Relaxed structures from a DFT study of Al(CH3)3 adsorbed on Al/Ir-terminated IrAl(110)

They can include metastable forms and reference structures, such as a clean host or a free molecule. Learned potentials proposed many of the starting structures, and made any amorphous part.

A slab (Al33C3H9Ir32), relaxed in rev-vdW-DF2 with the first 32 atoms held:
77
Lattice="10.4141 0 0 -3.4714 9.8185 0 0 0 25" pbc="T T F"
Ir 0.868 1.227 6
Al 3.471 1.227 6
Ir 6.075 1.227 6
Al 8.678 1.227 6
Al 0 3.682 6
Ir 2.603 3.682 6
Al 5.207 3.682 6
Ir 7.81 3.682 6
Ir -0.868 6.136 6
Al 1.736 6.136 6
Ir 4.339 6.136 6
Al 6.943 6.136 6
Al -1.736 8.591 6
Ir 0.868 8.591 6
Al 3.471 8.591 6
Ir 6.075 8.591 6
Al 0 0 8.126
Ir 2.603 0 8.126
Al 5.207 0 8.126
Ir 7.81 0 8.126
Ir -0.868 2.455 8.126
Al 1.736 2.455 8.126
Ir 4.339 2.455 8.126
Al 6.943 2.455 8.126
Al -1.736 4.909 8.126
Ir 0.868 4.909 8.126
Al 3.471 4.909 8.126
Ir 6.075 4.909 8.126
Ir -2.603 7.364 8.126
Al 0 7.364 8.126
Ir 2.603 7.364 8.126
Al 5.207 7.364 8.126
Ir 0.865 1.23 10.195
Ir 6.108 1.204 10.21
Ir 2.604 3.68 10.198
Ir 7.814 3.68 10.196
Ir -0.87 6.137 10.198
Ir 4.32 6.147 10.202
Ir 0.885 8.577 10.202
Ir 6.042 8.615 10.21
Al 3.479 1.224 10.27
Al 8.686 1.238 10.309
Al 0.004 3.688 10.269
Al 5.208 3.68 10.268
Al 1.725 6.121 10.275
Al 6.937 6.143 10.27
Al -1.738 8.592 10.268
Al 3.473 8.594 10.33
Ir -0.837 2.498 12.283
Ir 4.35 2.452 12.271
Ir 0.862 4.902 12.287
Ir 6.074 4.908 12.269
Ir 7.804 7.373 12.271
Ir -0.869 9.817 12.27
Ir 7.838 0.039 12.447
Ir 2.581 7.332 12.369
Al 0.017 0.007 12.48
Al 1.758 2.457 12.528
Al 6.944 2.474 12.48
Al -1.741 4.932 12.528
Al 3.477 4.9 12.514
Al 5.201 7.35 12.468
Al -0.01 7.367 12.515
Al 1.724 9.808 12.468
C 7.925 0.152 14.619
Al 2.658 7.425 14.834
H 8.527 1.009 14.949
H 4.916 9.068 15.048
H 6.921 0.278 15.052
H 5.013 6.385 15.399
H 0.901 9.3 15.416
C 4.021 6.44 15.874
C 1.273 8.372 15.879
H 3.686 5.395 16.005
H 0.393 7.711 15.988
H 4.144 6.873 16.881
H 1.631 8.608 16.894

A slab (Al33C3H9Ir32), relaxed in rev-vdW-DF2 with the first 32 atoms held:
77
Lattice="10.4141 0 0 -3.4714 9.8185 0 0 0 25" pbc="T T F"
Ir 0.868 1.227 6
Al 3.471 1.227 6
Ir 6.075 1.227 6
Al 8.678 1.227 6
Al 0 3.682 6
Ir 2.603 3.682 6
Al 5.207 3.682 6
Ir 7.81 3.682 6
Ir -0.868 6.136 6
Al 1.736 6.136 6
Ir 4.339 6.136 6
Al 6.943 6.136 6
Al -1.736 8.591 6
Ir 0.868 8.591 6
Al 3.471 8.591 6
Ir 6.075 8.591 6
Al 0 0 8.126
Ir 2.603 0 8.126
Al 5.207 0 8.126
Ir 7.81 0 8.126
Ir -0.868 2.455 8.126
Al 1.736 2.455 8.126
Ir 4.339 2.455 8.126
Al 6.943 2.455 8.126
Al -1.736 4.909 8.126
Ir 0.868 4.909 8.126
Al 3.471 4.909 8.126
Ir 6.075 4.909 8.126
Ir -2.603 7.364 8.126
Al 0 7.364 8.126
Ir 2.603 7.364 8.126
Al 5.207 7.364 8.126
Ir 0.91 1.195 10.22
Ir 6.035 1.263 10.233
Ir 2.648 3.653 10.22
Ir 7.815 3.676 10.198
Ir -0.861 6.135 10.198
Ir 4.354 6.129 10.186
Ir 0.821 8.617 10.233
Ir 6.087 8.58 10.186
Al 8.682 1.227 10.258
Al 0.002 3.681 10.273
Al 5.224 3.687 10.307
Al 1.737 6.133 10.258
Al 6.953 6.129 10.256
Al -1.735 8.573 10.307
Al 3.483 8.583 10.265
Al 3.472 1.227 10.357
Ir -0.847 2.423 12.271
Ir 0.905 4.9 12.271
Ir 6.131 4.938 12.285
Ir 2.628 7.32 12.265
Ir 7.803 7.301 12.286
Al 1.856 9.733 12.333
Ir 4.389 9.809 12.265
Al 1.708 2.474 12.391
Al 3.512 4.932 12.414
Al 6.935 9.773 12.414
Ir 4.404 2.439 12.537
Al 7.006 2.46 12.513
Al 0.016 7.302 12.513
Ir -0.832 9.762 12.536
Al -1.687 4.874 12.559
Al 5.213 7.36 12.565
Al 3.969 0.878 14.421
C 1.862 0.066 14.652
H 0.8 0.362 14.658
C 4.032 3.138 14.652
H 3.351 4.005 14.66
H 4.994 3.445 15.079
H -1.528 8.893 15.114
H 2.229 0.785 15.437
H 3.541 2.537 15.467
H 1.527 8.915 15.934
C 4.925 0.194 15.986
H 5.954 0.588 16.002
H 4.445 0.458 16.941

A slab (Al33C3H9Ir32), relaxed in rev-vdW-DF2 with the first 32 atoms held:
77
Lattice="10.4141 0 0 -3.4714 9.8185 0 0 0 25" pbc="T T F"
Ir 0.868 1.227 6
Al 3.471 1.227 6
Ir 6.075 1.227 6
Al 8.678 1.227 6
Al 0 3.682 6
Ir 2.603 3.682 6
Al 5.207 3.682 6
Ir 7.81 3.682 6
Ir -0.868 6.136 6
Al 1.736 6.136 6
Ir 4.339 6.136 6
Al 6.943 6.136 6
Al -1.736 8.591 6
Ir 0.868 8.591 6
Al 3.471 8.591 6
Ir 6.075 8.591 6
Al 0 0 8.126
Ir 2.603 0 8.126
Al 5.207 0 8.126
Ir 7.81 0 8.126
Ir -0.868 2.455 8.126
Al 1.736 2.455 8.126
Ir 4.339 2.455 8.126
Al 6.943 2.455 8.126
Al -1.736 4.909 8.126
Ir 0.868 4.909 8.126
Al 3.471 4.909 8.126
Ir 6.075 4.909 8.126
Ir -2.603 7.364 8.126
Al 0 7.364 8.126
Ir 2.603 7.364 8.126
Al 5.207 7.364 8.126
Ir 0.91 1.195 10.22
Ir 6.035 1.263 10.233
Ir 2.648 3.653 10.22
Ir 7.815 3.676 10.198
Ir -0.861 6.134 10.198
Ir 4.354 6.129 10.186
Ir 0.821 8.617 10.233
Ir 6.087 8.58 10.186
Al 8.682 1.227 10.258
Al 0.002 3.681 10.273
Al 5.224 3.687 10.307
Al 1.737 6.133 10.258
Al 6.953 6.129 10.256
Al -1.735 8.573 10.307
Al 3.483 8.583 10.265
Al 3.472 1.227 10.357
Ir -0.847 2.423 12.271
Ir 0.905 4.9 12.271
Ir 6.131 4.938 12.285
Ir 2.628 7.32 12.265
Ir 7.803 7.301 12.285
Al 1.856 9.733 12.332
Ir 4.389 9.809 12.265
Al 1.708 2.474 12.391
Al 3.512 4.932 12.414
Al 6.935 9.772 12.414
Ir 4.404 2.44 12.536
Al 7.006 2.461 12.513
Al 0.016 7.302 12.513
Ir -0.832 9.762 12.536
Al -1.686 4.874 12.56
Al 5.213 7.36 12.565
Al 3.968 0.877 14.419
C 1.861 0.062 14.653
H 0.805 0.381 14.661
C 4.034 3.135 14.652
H 3.38 4.023 14.66
H 4.997 3.41 15.099
H -1.548 8.882 15.1
H 3.506 2.542 15.45
H 2.244 0.758 15.45
C 4.932 0.195 15.982
H 5.976 0.544 15.963
H 1.484 8.913 15.961
H 4.486 0.507 16.94

A slab (Al33C3H9Ir32), relaxed in rev-vdW-DF2 with the first 32 atoms held:
77
Lattice="10.4141 0 0 -3.4714 9.8185 0 0 0 25" pbc="T T F"
Ir 0.868 1.227 6
Al 3.471 1.227 6
Ir 6.075 1.227 6
Al 8.678 1.227 6
Al 0 3.682 6
Ir 2.603 3.682 6
Al 5.207 3.682 6
Ir 7.81 3.682 6
Ir -0.868 6.136 6
Al 1.736 6.136 6
Ir 4.339 6.136 6
Al 6.943 6.136 6
Al -1.736 8.591 6
Ir 0.868 8.591 6
Al 3.471 8.591 6
Ir 6.075 8.591 6
Al 0 0 8.126
Ir 2.603 0 8.126
Al 5.207 0 8.126
Ir 7.81 0 8.126
Ir -0.868 2.455 8.126
Al 1.736 2.455 8.126
Ir 4.339 2.455 8.126
Al 6.943 2.455 8.126
Al -1.736 4.909 8.126
Ir 0.868 4.909 8.126
Al 3.471 4.909 8.126
Ir 6.075 4.909 8.126
Ir -2.603 7.364 8.126
Al 0 7.364 8.126
Ir 2.603 7.364 8.126
Al 5.207 7.364 8.126
Ir 0.907 1.203 10.222
Ir 6.063 1.235 10.2
Ir 2.614 3.674 10.2
Ir 7.812 3.681 10.195
Ir -0.873 6.142 10.194
Ir 4.338 6.138 10.195
Ir 0.832 8.62 10.221
Ir 6.081 8.589 10.194
Al 3.471 1.227 10.327
Al 8.678 1.226 10.266
Al 0 3.678 10.27
Al 5.215 3.693 10.256
Al 1.735 6.135 10.266
Al 6.934 6.125 10.269
Al -1.738 8.589 10.309
Al 3.468 8.59 10.27
Ir 7.81 0 12.27
Ir 9.538 2.446 12.269
Ir 4.349 2.469 12.337
Ir 0.867 4.91 12.269
Ir 6.059 4.887 12.279
Ir 7.778 7.32 12.272
Ir 2.597 7.356 12.268
Al 10.381 0 12.466
Al 1.718 2.475 12.473
Al 3.46 4.907 12.55
Al 8.672 4.882 12.52
Al 0.01 7.333 12.462
Al 5.183 7.348 12.52
Ir -0.908 9.764 12.514
Al 1.76 9.81 12.473
Al 6.943 2.443 12.551
Al 3.737 1.623 14.625
C -1.208 9.276 14.634
H -1.897 8.419 14.714
H -0.285 8.968 15.146
H 1.781 0.268 15.206
H 1.441 2.855 15.242
H 2.169 9.677 15.263
C 5.164 0.753 15.698
C 2.437 2.688 15.687
H 5.974 1.486 15.858
H 2.871 3.689 15.856
H 4.772 0.469 16.689
H 2.283 2.222 16.675
